Relaxed point defects in KBiO3 (Pn-3)

Each is one defect in a periodic cell, named by the atoms that it adds and removes. Nearby atoms may have rearranged, and its site needn't be the most stable one. Unless it was free, the lattice is the bulk crystal's, which may come from another functional.

One O vacancy (Bi12K12O35), relaxed in r2SCAN:
59
Lattice="10.0387 0 0 0 10.0387 0 0 0 10.0387" pbc="T T T"
O 6.656 7.12 0.004
Bi 5.015 8.394 0.029
O 3.602 9.997 0.017
O 6.406 10.003 0.014
O 0.004 3.455 0.062
Bi 3.41 4.989 0.067
Bi 6.611 4.972 0.079
O 3.371 7.132 0.071
O 10.004 6.261 0.249
K 8.293 1.519 1.545
O 5.007 4.964 1.461
K 1.474 8.359 1.576
O 7.818 4.848 1.728
O 2.202 4.994 1.714
Bi 10.034 4.86 1.862
O 5.047 1.595 2.139
O 4.989 8.351 2.165
K 2.54 2.437 2.465
K 7.522 7.427 2.569
O 0.01 6.729 3.051
O 2.855 9.947 3.383
Bi 4.996 9.995 3.425
O 7.133 9.993 3.388
K 6.387 3.474 3.527
K 3.408 6.589 3.499
O 10.019 9.941 3.631
O 8.431 2.137 4.777
O 1.584 2.128 4.9
O 4.985 1.376 5.01
O 1.361 4.945 5.039
O 4.989 8.61 5.048
Bi 1.585 10 5.034
Bi 8.41 10.002 5.021
O 8.621 4.946 5.051
Bi 10.014 6.62 5.109
O 1.642 7.886 5.162
O 8.349 7.887 5.238
Bi 10.017 3.38 5.271
O 10.008 0.089 6.422
Bi 4.992 10.02 6.633
O 2.852 0.091 6.681
O 7.13 0.055 6.655
K 3.362 3.372 6.691
K 6.499 6.486 6.678
O 10 6.543 7.249
O 0.016 3.26 7.294
K 7.432 2.558 7.495
K 2.473 7.535 7.637
O 4.97 1.616 7.904
O 5.048 8.382 7.92
K 8.388 8.442 8.422
O 2.103 4.98 8.469
O 7.91 5.009 8.474
K 1.493 1.456 8.643
Bi 10.027 4.943 8.638
O 5.011 4.996 8.693
Bi 4.994 1.564 10.034
O 3.361 2.841 10.001
O 6.627 2.83 10.03
